Relaxed structures: P63mc GaN(11-20) on Pca21 Bi2MoO6(100)

3 cells of GaN(11-20) on 1 of Bi2MoO6(100), with [1-100] along [001]; the film is strained by +4.1% and −0.7% in the plane and −0.6% along its normal. The learned potential PET-MAD placed the film on the substrate, for up to three pairs of terminations. DFT then relaxed up to 6 Å on each side of the interface, with the rest of the substrate held and the rest of the film rigid, and the same atoms of each slab alone.

The interface (28 Bi, 72 Ga, 14 Mo, 72 N and 84 O atoms), relaxed in r2SCAN+rVV10:
270
Lattice="5.4732 0 0 0 16.1837 0 0 0 50.4" pbc="T T F"
O 1.388 3.936 6.505
O 3.586 8.004 6.587
O 0.902 16.088 6.618
O 0.733 13.334 6.922
O 3.848 11.896 6.968
O 3.807 5.182 7.2
Bi 5.079 6.893 7.414
Bi 2.241 14.816 7.485
Mo 2.512 4.048 7.785
Mo 5.298 12.094 7.872
O 0.443 10.417 8.048
Bi 0.128 1.257 8.076
O 2.944 2.339 8.122
Bi 2.868 9.384 8.08
O 1.526 4.748 9.105
O 1.915 12.646 9.123
O 4.346 7.994 9.166
O 1.549 16.076 9.187
O 4.31 16.15 9.242
O 1.623 8.059 9.286
O 4.697 12.695 9.448
O 4.221 4.329 9.663
O 0.606 2.365 10.164
O 3.387 10.49 10.16
Bi 2.805 1.182 10.504
Bi 0.122 9.237 10.543
Mo 2.813 12.214 10.573
Mo 0.114 4.093 10.701
Bi 2.712 6.739 10.743
Bi 5.445 14.879 10.773
O 0.562 5.871 11.119
O 3.238 13.934 11.115
O 1.498 11.825 11.69
O 2.051 3.772 11.779
O 1.563 0.031 11.943
O 4.346 8.113 11.945
O 4.282 0.02 12.065
O 1.613 8.12 12.053
O 4.769 3.781 12.253
O 4.203 11.854 12.35
O 0.512 13.889 13.011
O 3.339 5.826 13.08
Mo 2.839 4.055 13.335
Bi 0.076 6.828 13.287
Bi 2.755 14.916 13.269
Mo 0.102 12.129 13.43
Bi 0.018 1.268 13.496
Bi 2.813 9.356 13.478
O 0.602 10.358 13.685
O 3.249 2.294 13.755
O 1.467 4.33 14.415
O 2.032 12.403 14.512
O 4.35 8.064 14.712
O 1.545 16.163 14.7
O 1.613 8.064 14.79
O 4.282 16.163 14.802
O 4.769 12.403 14.99
O 4.203 4.33 15.087
O 0.512 2.294 15.748
O 3.339 10.358 15.817
Bi 2.755 1.268 16.006
Bi 0.076 9.356 16.025
Mo 2.839 12.129 16.072
Mo 0.102 4.055 16.167
Bi 2.813 6.828 16.215
Bi 0.018 14.916 16.233
O 0.602 5.826 16.422
O 3.249 13.889 16.492
O 2.032 3.781 17.25
O 1.467 11.854 17.153
O 1.545 0.02 17.438
O 4.35 8.12 17.449
O 4.282 0.02 17.539
O 1.613 8.12 17.528
O 4.769 3.781 17.727
O 4.203 11.854 17.824
O 0.512 13.889 18.485
O 3.339 5.826 18.555
Bi 2.755 14.916 18.743
Mo 2.839 4.055 18.809
Bi 0.076 6.828 18.762
Mo 0.102 12.129 18.904
Bi 0.018 1.268 18.971
Bi 2.813 9.356 18.952
O 3.249 2.294 19.229
O 0.602 10.358 19.159
O 1.467 4.33 19.89
O 2.032 12.403 19.987
O 1.616 8.003 20.19
O 1.544 16.18 20.16
O 4.362 8.015 20.269
O 4.278 16.174 20.326
O 4.784 12.423 20.454
O 4.183 4.354 20.592
O 3.346 10.297 21.124
O 0.463 2.286 21.203
Bi 2.737 1.329 21.446
Bi 0.026 9.428 21.514
Mo 2.882 12.082 21.53
Bi 2.757 6.84 21.616
Mo 0.042 4.023 21.709
Bi 5.453 14.988 21.744
O 0.674 5.736 21.947
O 3.313 13.794 22.067
O 1.648 11.642 22.684
O 1.583 0.093 22.851
O 1.895 3.566 22.885
O 1.638 8.224 22.854
O 4.466 11.508 23.025
O 4.325 0.068 23.2
O 4.63 3.69 23.212
O 4.486 8.42 23.311
O 3.182 5.717 23.929
O 0.541 13.641 23.911
Bi 0.308 1.407 24.298
Bi 0.425 6.976 24.345
Bi 2.839 9.582 24.301
Mo 2.607 4.124 24.445
Bi 2.723 14.954 24.352
Mo 5.274 12.169 24.484
O 3.434 12.587 24.93
O 2.9 2.324 25.056
O 0.574 10.597 25.135
O 1.016 4.512 25.209
O 2.291 7.792 25.365
O 0.895 15.832 25.354
N 3.515 4.837 26.45
N 5.192 7.604 26.494
N 5.369 12.946 26.547
N 3.557 15.667 26.511
Ga 3.523 1.432 26.632
N 5.299 2.135 26.588
Ga 5.259 4.046 26.645
Ga 3.408 6.826 26.56
N 3.521 10.242 26.615
Ga 5.338 14.925 26.629
Ga 5.28 9.539 26.651
Ga 3.576 12.154 26.762
Ga 0.762 1.418 28.106
N 2.564 2.148 28.133
Ga 2.586 4.147 28.054
N 0.759 4.851 28.104
Ga 0.708 6.846 28.057
Ga 2.586 9.482 28.111
N 0.79 10.23 28.144
Ga 0.797 12.222 28.103
Ga 2.608 14.963 28.083
N 2.533 7.5 28.159
N 2.589 12.963 28.151
N 0.788 15.615 28.184
Ga 3.503 1.446 29.705
N 5.326 2.137 29.698
Ga 5.324 4.133 29.698
N 3.494 4.819 29.67
Ga 3.475 6.813 29.706
N 5.297 7.526 29.675
Ga 5.316 9.524 29.712
N 3.495 10.221 29.702
Ga 3.51 12.219 29.73
N 5.332 12.913 29.689
Ga 5.332 14.916 29.725
N 3.513 15.627 29.691
Ga 0.762 1.437 31.273
N 2.584 2.134 31.276
Ga 2.587 4.131 31.263
N 0.762 4.833 31.269
Ga 0.751 6.83 31.259
N 2.575 7.523 31.281
Ga 2.585 9.519 31.277
N 0.765 10.222 31.277
Ga 0.765 12.22 31.275
N 2.585 12.927 31.278
Ga 2.589 14.929 31.267
N 0.769 15.622 31.29
Ga 3.497 1.433 32.849
N 5.323 2.132 32.849
Ga 5.322 4.131 32.85
N 3.497 4.828 32.849
Ga 3.497 6.828 32.849
N 5.323 7.526 32.849
Ga 5.322 9.525 32.85
N 3.497 10.222 32.849
Ga 3.497 12.222 32.849
N 5.323 12.921 32.849
Ga 5.322 14.92 32.85
N 3.497 15.617 32.849
Ga 0.76 1.433 34.431
N 2.586 2.132 34.431
Ga 2.585 4.131 34.432
N 0.761 4.828 34.432
Ga 0.76 6.828 34.431
N 2.586 7.526 34.431
Ga 2.585 9.525 34.432
N 0.761 10.222 34.432
Ga 0.76 12.222 34.431
N 2.586 12.921 34.431
Ga 2.585 14.92 34.432
N 0.761 15.617 34.432
Ga 3.497 1.433 36.013
N 5.323 2.132 36.013
Ga 5.322 4.131 36.014
N 3.497 4.828 36.014
Ga 3.497 6.828 36.013
N 5.323 7.526 36.013
Ga 5.322 9.525 36.014
N 3.497 10.222 36.014
Ga 3.497 12.222 36.013
N 5.323 12.921 36.013
Ga 5.322 14.92 36.014
N 3.497 15.617 36.014
Ga 0.76 1.433 37.596
N 2.586 2.132 37.595
Ga 2.585 4.131 37.596
N 0.761 4.828 37.596
Ga 0.76 6.828 37.596
N 2.586 7.526 37.595
Ga 2.585 9.525 37.596
N 0.761 10.222 37.596
Ga 0.76 12.222 37.596
N 2.586 12.921 37.595
Ga 2.585 14.92 37.596
N 0.761 15.617 37.596
Ga 3.497 1.433 39.178
N 5.323 2.132 39.177
Ga 5.322 4.131 39.178
N 3.497 4.828 39.178
Ga 3.497 6.828 39.178
N 5.323 7.526 39.177
Ga 5.322 9.525 39.178
N 3.497 10.222 39.178
Ga 3.497 12.222 39.178
N 5.323 12.921 39.177
Ga 5.322 14.92 39.178
N 3.497 15.617 39.178
Ga 0.769 1.426 40.732
Ga 2.579 4.123 40.733
Ga 0.769 6.82 40.732
Ga 2.579 9.518 40.733
Ga 0.769 12.215 40.732
Ga 2.579 14.912 40.733
N 2.595 2.123 40.76
N 0.752 4.819 40.76
N 2.595 7.518 40.76
N 0.752 10.214 40.76
N 2.595 12.913 40.76
N 0.752 15.609 40.76
N 5.322 2.132 42.347
N 3.497 4.83 42.349
N 5.322 7.527 42.347
N 3.497 10.224 42.349
N 5.322 12.921 42.347
N 3.497 15.619 42.349
Ga 3.518 1.433 42.383
Ga 5.301 4.13 42.381
Ga 3.518 6.828 42.383
Ga 5.301 9.525 42.381
Ga 3.518 12.223 42.383
Ga 5.301 14.919 42.381
Ga 0.957 1.292 43.681
Ga 2.386 3.989 43.679
Ga 0.957 6.686 43.681
Ga 2.386 9.383 43.679
Ga 0.957 12.081 43.681
Ga 2.386 14.778 43.679
N 2.578 2.168 43.893
N 0.765 4.864 43.893
N 2.578 7.563 43.893
N 0.765 10.259 43.893
N 2.578 12.958 43.893
N 0.765 15.653 43.893

The strained slab of P63mc GaN(11-20) alone (72 Ga and 72 N atoms), relaxed in r2SCAN+rVV10:
144
Lattice="5.4732 0 0 0 16.1837 0 0 0 30.72" pbc="T T F"
N 5.324 2.177 6.694
N 3.521 4.874 6.695
N 5.324 7.572 6.694
N 3.521 10.269 6.695
N 5.324 12.966 6.694
N 3.521 15.663 6.695
Ga 3.704 1.302 6.899
Ga 5.142 3.999 6.899
Ga 3.703 6.696 6.899
Ga 5.142 9.394 6.899
Ga 3.703 12.091 6.899
Ga 5.142 14.788 6.899
Ga 0.792 1.445 8.202
N 2.595 2.146 8.236
Ga 2.58 4.142 8.202
N 0.778 4.843 8.236
Ga 0.792 6.84 8.202
N 2.595 7.54 8.236
Ga 2.58 9.537 8.202
N 0.778 10.238 8.236
Ga 0.792 12.234 8.202
N 2.595 12.935 8.236
Ga 2.58 14.931 8.202
N 0.778 15.632 8.236
Ga 3.516 1.438 9.846
N 5.343 2.134 9.829
Ga 5.33 4.136 9.846
N 3.502 4.831 9.829
Ga 3.516 6.833 9.846
N 5.343 7.529 9.829
Ga 5.329 9.53 9.846
N 3.502 10.226 9.829
Ga 3.516 12.228 9.846
N 5.343 12.923 9.829
Ga 5.33 14.925 9.846
N 3.503 15.62 9.829
Ga 0.773 1.442 11.403
N 2.596 2.14 11.409
Ga 2.599 4.139 11.403
N 0.776 4.838 11.409
Ga 0.773 6.837 11.403
N 2.596 7.535 11.409
Ga 2.599 9.534 11.404
N 0.776 10.232 11.409
Ga 0.773 12.231 11.403
N 2.596 12.929 11.409
Ga 2.599 14.928 11.403
N 0.776 15.627 11.409
Ga 3.51 1.44 12.984
N 5.336 2.139 12.984
Ga 5.335 4.138 12.985
N 3.51 4.835 12.984
Ga 3.51 6.835 12.984
N 5.336 7.534 12.984
Ga 5.335 9.533 12.985
N 3.51 10.23 12.984
Ga 3.51 12.23 12.984
N 5.336 12.928 12.984
Ga 5.335 14.928 12.985
N 3.51 15.624 12.984
Ga 0.773 1.44 14.566
N 2.599 2.139 14.566
Ga 2.598 4.138 14.567
N 0.774 4.835 14.566
Ga 0.773 6.835 14.566
N 2.599 7.534 14.566
Ga 2.598 9.533 14.567
N 0.774 10.23 14.566
Ga 0.773 12.23 14.566
N 2.599 12.928 14.566
Ga 2.598 14.928 14.567
N 0.774 15.624 14.566
Ga 3.51 1.44 16.148
N 5.336 2.139 16.148
Ga 5.335 4.138 16.149
N 3.51 4.835 16.149
Ga 3.51 6.835 16.148
N 5.336 7.534 16.148
Ga 5.335 9.533 16.149
N 3.51 10.23 16.149
Ga 3.51 12.23 16.148
N 5.336 12.928 16.148
Ga 5.335 14.928 16.149
N 3.51 15.624 16.149
Ga 0.773 1.44 17.73
N 2.599 2.139 17.73
Ga 2.598 4.138 17.731
N 0.774 4.835 17.731
Ga 0.773 6.835 17.73
N 2.599 7.534 17.73
Ga 2.598 9.533 17.731
N 0.774 10.23 17.731
Ga 0.773 12.23 17.73
N 2.599 12.928 17.73
Ga 2.598 14.928 17.731
N 0.774 15.624 17.731
Ga 3.51 1.44 19.312
N 5.336 2.139 19.312
Ga 5.335 4.138 19.313
N 3.51 4.835 19.313
Ga 3.51 6.835 19.312
N 5.336 7.534 19.312
Ga 5.335 9.533 19.313
N 3.51 10.23 19.313
Ga 3.51 12.23 19.312
N 5.336 12.928 19.312
Ga 5.335 14.928 19.313
N 3.51 15.624 19.313
Ga 0.782 1.433 20.867
N 2.608 2.131 20.895
Ga 2.591 4.131 20.868
N 0.764 4.827 20.895
Ga 0.782 6.828 20.867
N 2.608 7.525 20.895
Ga 2.591 9.525 20.868
N 0.764 10.221 20.895
Ga 0.782 12.222 20.867
N 2.608 12.92 20.895
Ga 2.591 14.92 20.868
N 0.764 15.616 20.895
Ga 3.531 1.441 22.518
N 5.335 2.14 22.482
Ga 5.314 4.138 22.516
N 3.51 4.837 22.484
Ga 3.531 6.836 22.518
N 5.335 7.534 22.482
Ga 5.314 9.532 22.516
N 3.51 10.232 22.484
Ga 3.531 12.23 22.518
N 5.335 12.929 22.482
Ga 5.314 14.927 22.516
N 3.51 15.626 22.484
Ga 0.97 1.299 23.816
Ga 2.399 3.996 23.814
Ga 0.97 6.694 23.816
Ga 2.399 9.391 23.814
Ga 0.97 12.088 23.816
Ga 2.399 14.785 23.814
N 2.59 2.176 24.028
N 0.778 4.872 24.028
N 2.59 7.57 24.028
N 0.778 10.266 24.028
N 2.59 12.965 24.028
N 0.778 15.661 24.028

The interface (28 Bi, 72 Ga, 14 Mo, 72 N and 84 O atoms), relaxed in r2SCAN+rVV10:
270
Lattice="5.4732 0 0 0 16.1837 0 0 0 51.2" pbc="T T F"
O 1.624 3.781 6.848
O 3.43 8.178 6.955
O 3.705 16.052 7.046
O 3.981 12.137 7.227
O 0.824 13.597 7.529
O 3.804 5.355 7.557
Bi 5.026 7.144 7.687
Bi 5.065 1.064 8.091
O 0.509 10.443 8.115
Mo 2.658 4.096 8.159
Mo 5.419 12.181 8.178
Bi 2.826 14.689 8.377
Bi 2.803 9.565 8.462
O 3.338 2.436 8.556
O 1.557 4.737 9.394
O 1.487 16.095 9.379
O 4.358 8.046 9.508
O 1.954 12.257 9.488
O 1.628 8.136 9.6
O 4.222 16.116 9.697
O 4.722 12.564 9.807
O 4.208 4.489 10.045
O 0.53 2.418 10.414
O 3.418 10.359 10.7
Bi 2.562 1.271 10.775
Bi 0.109 9.263 10.912
Mo 0.1 4.115 11.043
Bi 2.722 6.794 11.042
Mo 2.841 12.104 10.986
Bi 5.439 14.885 11.157
O 3.192 13.905 11.364
O 0.62 5.869 11.459
O 2.038 3.732 12.129
O 1.507 11.815 12.113
O 1.528 0.029 12.271
O 4.361 8.111 12.294
O 4.282 0.02 12.411
O 1.613 8.12 12.4
O 4.769 3.781 12.599
O 4.203 11.854 12.696
O 3.339 5.826 13.427
O 0.512 13.889 13.357
Bi 0.076 6.828 13.634
Bi 2.755 14.916 13.616
Mo 2.839 4.055 13.682
Bi 0.018 1.268 13.843
Bi 2.813 9.356 13.824
Mo 0.102 12.129 13.777
O 0.602 10.358 14.032
O 3.249 2.294 14.101
O 1.467 4.33 14.762
O 2.032 12.403 14.859
O 1.545 16.163 15.047
O 1.613 8.064 15.137
O 4.35 8.064 15.059
O 4.282 16.163 15.148
O 4.769 12.403 15.337
O 4.203 4.33 15.433
O 0.512 2.294 16.095
O 3.339 10.358 16.164
Bi 2.755 1.268 16.353
Bi 0.076 9.356 16.371
Mo 2.839 12.129 16.419
Mo 0.102 4.055 16.514
Bi 2.813 6.828 16.561
Bi 0.018 14.916 16.58
O 0.602 5.826 16.769
O 3.249 13.889 16.838
O 1.467 11.854 17.499
O 2.032 3.781 17.596
O 1.545 0.02 17.784
O 4.35 8.12 17.796
O 4.282 0.02 17.886
O 1.613 8.12 17.874
O 4.769 3.781 18.074
O 4.203 11.854 18.171
O 0.512 13.889 18.832
O 3.339 5.826 18.901
Bi 0.076 6.828 19.108
Bi 2.755 14.916 19.09
Mo 2.839 4.055 19.156
Bi 0.018 1.268 19.317
Bi 2.813 9.356 19.299
Mo 0.102 12.129 19.251
O 0.602 10.358 19.506
O 3.249 2.294 19.576
O 1.467 4.33 20.237
O 2.032 12.403 20.333
O 4.349 8.051 20.523
O 1.549 16.131 20.597
O 4.3 16.14 20.607
O 1.601 8.072 20.656
O 4.796 12.433 20.802
O 4.199 4.4 20.876
O 0.441 2.268 21.489
O 3.383 10.327 21.462
Bi 2.758 1.31 21.849
Bi 0.005 9.456 21.779
Mo 2.895 12.122 21.885
Mo 0.015 3.988 22.012
Bi 2.76 6.896 22.063
Bi 0.069 15.039 22.071
O 0.644 5.667 22.405
O 3.315 13.84 22.366
O 1.705 11.683 23.086
O 4.344 8.224 23.234
O 4.265 0.204 23.267
O 1.858 3.444 23.257
O 4.509 3.544 23.423
O 4.446 11.61 23.392
O 1.575 0.186 23.474
O 1.604 8.114 23.576
O 3.266 5.605 24.277
O 0.531 13.683 24.29
Bi 3.004 9.478 24.621
Bi 0.069 1.49 24.74
Bi 0.005 6.872 24.718
Bi 3.09 15.053 24.693
Mo 2.625 4.05 24.759
Mo 5.257 12.207 24.88
O 0.819 4.399 25.253
O 0.216 10.459 25.436
O 3.299 2.409 25.485
O 3.687 12.722 25.637
O 3.677 7.786 25.731
O 5.035 15.812 25.699
N 2.707 4.852 26.901
N 0.854 7.579 26.866
N 0.735 12.929 26.857
N 2.439 15.691 26.876
Ga 2.541 1.443 27.039
N 0.783 2.15 27.018
Ga 2.645 6.827 26.984
Ga 0.815 9.529 27.025
N 2.578 10.245 26.972
Ga 0.651 14.914 26.958
Ga 0.921 4.063 27.118
Ga 2.488 12.15 27.058
Ga 5.373 6.873 28.45
Ga 3.435 14.943 28.442
Ga 5.324 1.402 28.513
N 3.529 2.144 28.528
Ga 3.577 4.14 28.469
N 5.378 4.874 28.503
Ga 3.51 9.515 28.483
N 5.31 10.242 28.516
Ga 5.301 12.243 28.46
N 3.477 12.95 28.507
N 5.258 15.603 28.549
N 3.549 7.527 28.551
Ga 2.585 1.443 30.098
N 0.766 2.141 30.094
Ga 0.801 4.138 30.101
N 2.627 4.828 30.06
Ga 2.618 6.83 30.096
N 0.795 7.539 30.064
Ga 0.777 9.541 30.09
N 2.599 10.233 30.082
Ga 2.581 12.229 30.095
N 0.752 12.919 30.063
Ga 0.736 14.914 30.092
N 2.557 15.627 30.061
Ga 5.341 6.844 31.644
Ga 3.492 14.931 31.642
Ga 5.329 1.437 31.663
N 3.509 2.14 31.662
Ga 3.518 4.138 31.655
N 5.341 4.843 31.653
N 3.518 7.534 31.669
Ga 3.507 9.533 31.656
N 5.329 10.232 31.659
Ga 5.325 12.23 31.653
N 3.502 12.933 31.657
N 5.315 15.625 31.667
Ga 2.594 1.441 33.233
N 0.77 2.138 33.233
Ga 0.769 4.138 33.232
N 2.595 4.837 33.232
Ga 2.594 6.836 33.233
N 0.77 7.533 33.233
Ga 0.769 9.533 33.232
N 2.595 10.231 33.232
Ga 2.594 12.23 33.233
N 0.77 12.927 33.233
Ga 0.769 14.927 33.232
N 2.595 15.626 33.232
Ga 5.331 1.441 34.815
N 3.506 2.138 34.815
Ga 3.506 4.138 34.815
N 5.332 4.837 34.814
Ga 5.331 6.836 34.815
N 3.506 7.533 34.815
Ga 3.506 9.533 34.815
N 5.332 10.231 34.814
Ga 5.331 12.23 34.815
N 3.506 12.927 34.815
Ga 3.506 14.927 34.815
N 5.332 15.626 34.814
Ga 2.594 1.441 36.397
N 0.77 2.138 36.397
Ga 0.769 4.138 36.397
N 2.595 4.837 36.396
Ga 2.594 6.836 36.397
N 0.77 7.533 36.397
Ga 0.769 9.533 36.397
N 2.595 10.231 36.396
Ga 2.594 12.23 36.397
N 0.77 12.927 36.397
Ga 0.769 14.927 36.397
N 2.595 15.626 36.396
Ga 5.331 1.441 37.979
N 3.506 2.138 37.979
Ga 3.506 4.138 37.979
N 5.332 4.837 37.978
Ga 5.331 6.836 37.979
N 3.506 7.533 37.979
Ga 3.506 9.533 37.979
N 5.332 10.231 37.978
Ga 5.331 12.23 37.979
N 3.506 12.927 37.979
Ga 3.506 14.927 37.979
N 5.332 15.626 37.978
Ga 2.594 1.441 39.561
N 0.77 2.138 39.561
Ga 0.769 4.138 39.561
N 2.595 4.837 39.561
Ga 2.594 6.836 39.561
N 0.77 7.533 39.561
Ga 0.769 9.533 39.561
N 2.595 10.231 39.561
Ga 2.594 12.23 39.561
N 0.77 12.927 39.561
Ga 0.769 14.927 39.561
N 2.595 15.626 39.561
Ga 5.324 1.434 41.116
N 3.497 2.13 41.144
Ga 3.515 4.131 41.115
N 5.341 4.828 41.144
Ga 5.324 6.828 41.116
N 3.497 7.524 41.144
Ga 3.515 9.525 41.115
N 5.341 10.223 41.144
Ga 5.324 12.223 41.116
N 3.497 12.919 41.144
Ga 3.515 14.92 41.115
N 5.341 15.617 41.144
N 0.77 2.14 42.732
N 2.595 4.837 42.73
N 0.77 7.534 42.732
N 2.595 10.232 42.73
N 0.77 12.929 42.732
N 2.595 15.626 42.73
Ga 2.573 1.441 42.764
Ga 0.79 4.138 42.766
Ga 2.573 6.835 42.764
Ga 0.79 9.533 42.766
Ga 2.573 12.23 42.764
Ga 0.79 14.928 42.766
Ga 5.132 1.299 44.062
Ga 3.703 3.997 44.064
Ga 5.132 6.694 44.062
Ga 3.703 9.391 44.064
Ga 5.132 12.088 44.062
Ga 3.703 14.786 44.064
N 3.511 2.175 44.276
N 5.323 4.873 44.276
N 3.511 7.569 44.276
N 5.323 10.268 44.276
N 3.511 12.964 44.276
N 5.323 15.662 44.276

The interface (28 Bi, 72 Ga, 14 Mo, 72 N and 84 O atoms), relaxed in r2SCAN+rVV10:
270
Lattice="5.4732 0 0 0 16.1837 0 0 0 53.76" pbc="T T F"
O 0.641 2.631 7.277
O 3.973 4.407 7.323
Bi 2.608 1.427 8.213
Mo 5.419 3.985 8.176
O 0.845 5.534 8.369
Bi 2.945 6.802 8.407
O 1.353 0.148 9.282
O 2.049 3.17 9.422
O 3.936 0.397 9.549
O 4.317 8.051 9.484
O 1.659 8 9.56
O 4.774 3.413 9.766
O 4.006 11.87 9.931
O 3.322 5.587 10.141
O 0.697 13.583 10.074
Bi 2.605 14.966 10.545
Bi 0.158 6.933 10.761
Bi 5.423 1.206 10.899
Mo 2.899 3.902 10.881
Bi 2.876 9.364 10.883
Mo 5.433 12.153 10.867
O 0.657 10.473 11.025
O 3.328 2.275 11.513
O 1.552 4.372 11.888
O 2 12.529 12.038
O 1.579 16.036 12.109
O 4.366 8.083 12.193
O 1.621 8.087 12.252
O 4.278 16.048 12.254
O 4.264 4.445 12.491
O 4.766 12.605 12.468
O 0.501 2.339 13.206
O 3.389 10.415 13.189
Bi 2.804 1.132 13.498
Bi 0.058 9.381 13.511
Mo 2.824 12.169 13.529
Mo 0.102 4.055 13.657
Bi 2.813 6.828 13.704
Bi 0.018 14.916 13.723
O 0.602 5.826 13.912
O 3.249 13.889 13.981
O 1.467 11.854 14.642
O 2.032 3.781 14.739
O 1.545 0.02 14.927
O 4.35 8.12 14.939
O 4.282 0.02 15.029
O 1.613 8.12 15.017
O 4.769 3.781 15.217
O 4.203 11.854 15.314
O 3.339 5.826 16.044
O 0.512 13.889 15.975
Bi 2.755 14.916 16.233
Mo 2.839 4.055 16.299
Bi 0.076 6.828 16.251
Bi 2.813 9.356 16.442
Mo 0.102 12.129 16.394
Bi 0.018 1.268 16.46
O 0.602 10.358 16.649
O 3.249 2.294 16.718
O 1.467 4.33 17.38
O 2.032 12.403 17.476
O 4.35 8.064 17.676
O 1.545 16.163 17.665
O 1.613 8.064 17.754
O 4.282 16.163 17.766
O 4.769 12.403 17.954
O 4.203 4.33 18.051
O 0.512 2.294 18.712
O 3.339 10.358 18.782
Bi 2.755 1.268 18.97
Bi 0.076 9.356 18.989
Mo 2.839 12.129 19.036
Mo 0.102 4.055 19.131
Bi 2.813 6.828 19.179
Bi 0.018 14.916 19.197
O 0.602 5.826 19.386
O 3.249 13.889 19.456
O 1.467 11.854 20.117
O 2.032 3.781 20.213
O 1.545 0.02 20.402
O 4.35 8.12 20.413
O 4.282 0.02 20.503
O 1.613 8.12 20.492
O 4.769 3.781 20.691
O 4.203 11.854 20.788
O 0.512 13.889 21.449
O 3.339 5.826 21.519
Bi 0.045 6.84 21.741
Bi 2.686 14.801 21.701
Mo 2.825 4.008 21.776
Bi 2.808 9.402 21.865
Mo 0.084 12.156 21.902
Bi 5.465 1.129 21.974
O 3.272 2.262 22.157
O 0.675 10.435 22.21
O 1.397 4.189 22.807
O 1.996 12.661 23.069
O 1.67 8.171 23.239
O 4.371 8.154 23.167
O 1.532 15.986 23.246
O 4.286 15.966 23.321
O 4.698 12.485 23.376
O 4.12 4.306 23.485
O 0.377 2.306 24.407
O 3.362 10.436 24.447
Mo 0.025 4.113 24.534
Bi 2.835 1.009 24.603
O 0.566 5.887 24.573
Bi 2.936 7.052 24.607
Bi 0.165 9.424 24.581
Mo 2.694 12.106 24.65
Bi 0.026 14.792 24.788
O 3.549 13.4 25.507
O 2.05 4.016 25.619
O 1.257 11.835 25.587
O 4.427 8.091 25.925
O 4.346 0.011 25.99
O 1.63 8.16 25.952
O 1.493 16.111 25.972
O 4.666 4.126 26.145
Bi 0.241 1.437 26.81
Bi 0.317 6.698 26.753
Mo 2.668 4.079 27.288
O 2.954 2.132 27.356
O 2.975 5.888 27.624
O 1.062 3.986 28.032
N 5.285 0.923 29.094
N 3.448 8.987 29.131
N 5.248 11.707 29.15
N 3.462 14.427 29.141
Ga 3.546 1.803 29.157
N 3.623 3.738 29.229
N 5.311 6.451 29.2
Ga 3.514 7.106 29.178
Ga 5.056 9.876 29.337
Ga 3.631 12.592 29.309
Ga 5.091 15.247 29.349
Ga 5.314 4.562 29.372
N 2.57 1.004 30.63
Ga 2.541 9.761 30.629
Ga 0.733 12.444 30.639
Ga 2.535 15.172 30.644
Ga 0.759 1.705 30.658
Ga 2.599 4.425 30.739
N 2.549 6.392 30.716
Ga 0.749 7.138 30.717
N 0.728 9.106 30.704
N 2.541 11.769 30.675
N 0.736 14.464 30.681
N 0.799 3.685 30.789
N 5.31 0.993 32.247
Ga 3.483 1.698 32.263
N 3.502 3.692 32.308
Ga 5.318 4.403 32.338
N 5.303 6.399 32.301
Ga 3.482 7.111 32.284
N 3.461 9.105 32.281
Ga 5.284 9.805 32.302
N 5.293 11.803 32.283
Ga 3.462 12.482 32.281
N 3.455 14.494 32.271
Ga 5.286 15.171 32.295
N 2.567 1 33.84
Ga 0.74 1.694 33.849
N 0.754 3.688 33.887
Ga 2.568 4.401 33.868
N 2.563 6.397 33.859
Ga 0.741 7.1 33.866
N 0.737 9.097 33.863
Ga 2.56 9.793 33.853
N 2.555 11.795 33.858
Ga 0.732 12.487 33.854
N 0.736 14.489 33.858
Ga 2.562 15.184 33.854
N 5.299 1.002 35.436
Ga 3.473 1.701 35.436
N 3.473 3.7 35.437
Ga 5.298 4.397 35.437
N 5.299 6.397 35.436
Ga 3.473 7.095 35.436
N 3.473 9.095 35.437
Ga 5.298 9.792 35.437
N 5.299 11.791 35.436
Ga 3.473 12.49 35.436
N 3.473 14.489 35.437
Ga 5.298 15.187 35.437
N 2.562 1.002 37.018
Ga 0.736 1.701 37.018
N 0.737 3.7 37.019
Ga 2.561 4.397 37.019
N 2.562 6.397 37.018
Ga 0.736 7.095 37.018
N 0.737 9.095 37.019
Ga 2.561 9.792 37.019
N 2.562 11.791 37.018
Ga 0.736 12.49 37.018
N 0.737 14.489 37.019
Ga 2.561 15.187 37.019
N 5.299 1.002 38.6
Ga 3.473 1.701 38.6
N 3.473 3.7 38.601
Ga 5.298 4.397 38.601
N 5.299 6.397 38.6
Ga 3.473 7.095 38.6
N 3.473 9.095 38.601
Ga 5.298 9.792 38.601
N 5.299 11.791 38.6
Ga 3.473 12.49 38.6
N 3.473 14.489 38.601
Ga 5.298 15.187 38.601
N 2.562 1.002 40.182
Ga 0.736 1.701 40.182
N 0.737 3.7 40.183
Ga 2.561 4.397 40.183
N 2.562 6.397 40.182
Ga 0.736 7.095 40.182
N 0.737 9.095 40.183
Ga 2.561 9.792 40.183
N 2.562 11.791 40.182
Ga 0.736 12.49 40.182
N 0.737 14.489 40.183
Ga 2.561 15.187 40.183
N 5.299 1.002 41.764
Ga 3.473 1.701 41.765
N 3.473 3.7 41.765
Ga 5.298 4.397 41.765
N 5.299 6.397 41.764
Ga 3.473 7.095 41.765
N 3.473 9.095 41.765
Ga 5.298 9.792 41.765
N 5.299 11.791 41.764
Ga 3.473 12.49 41.765
N 3.473 14.489 41.765
Ga 5.298 15.187 41.765
N 2.571 1.01 43.347
Ga 0.745 1.708 43.319
N 0.727 3.709 43.347
Ga 2.554 4.405 43.32
N 2.571 6.405 43.347
Ga 0.745 7.103 43.319
N 0.727 9.103 43.347
Ga 2.554 9.8 43.32
N 2.571 11.799 43.347
Ga 0.745 12.497 43.319
N 0.727 14.498 43.347
Ga 2.554 15.194 43.32
N 5.298 1.002 44.934
N 3.473 3.699 44.936
N 5.298 6.396 44.934
N 3.473 9.093 44.936
N 5.298 11.791 44.934
N 3.473 14.488 44.936
Ga 3.494 1.7 44.97
Ga 5.277 4.398 44.968
Ga 3.494 7.095 44.97
Ga 5.277 9.793 44.968
Ga 3.494 12.489 44.97
Ga 5.277 15.187 44.968
Ga 0.933 1.842 46.268
Ga 2.362 4.54 46.266
Ga 0.933 7.236 46.268
Ga 2.362 9.934 46.266
Ga 0.933 12.631 46.268
Ga 2.362 15.329 46.266
N 2.554 0.965 46.48
N 0.741 3.664 46.48
N 2.554 6.36 46.48
N 0.741 9.059 46.48
N 2.554 11.754 46.48
N 0.741 14.453 46.48
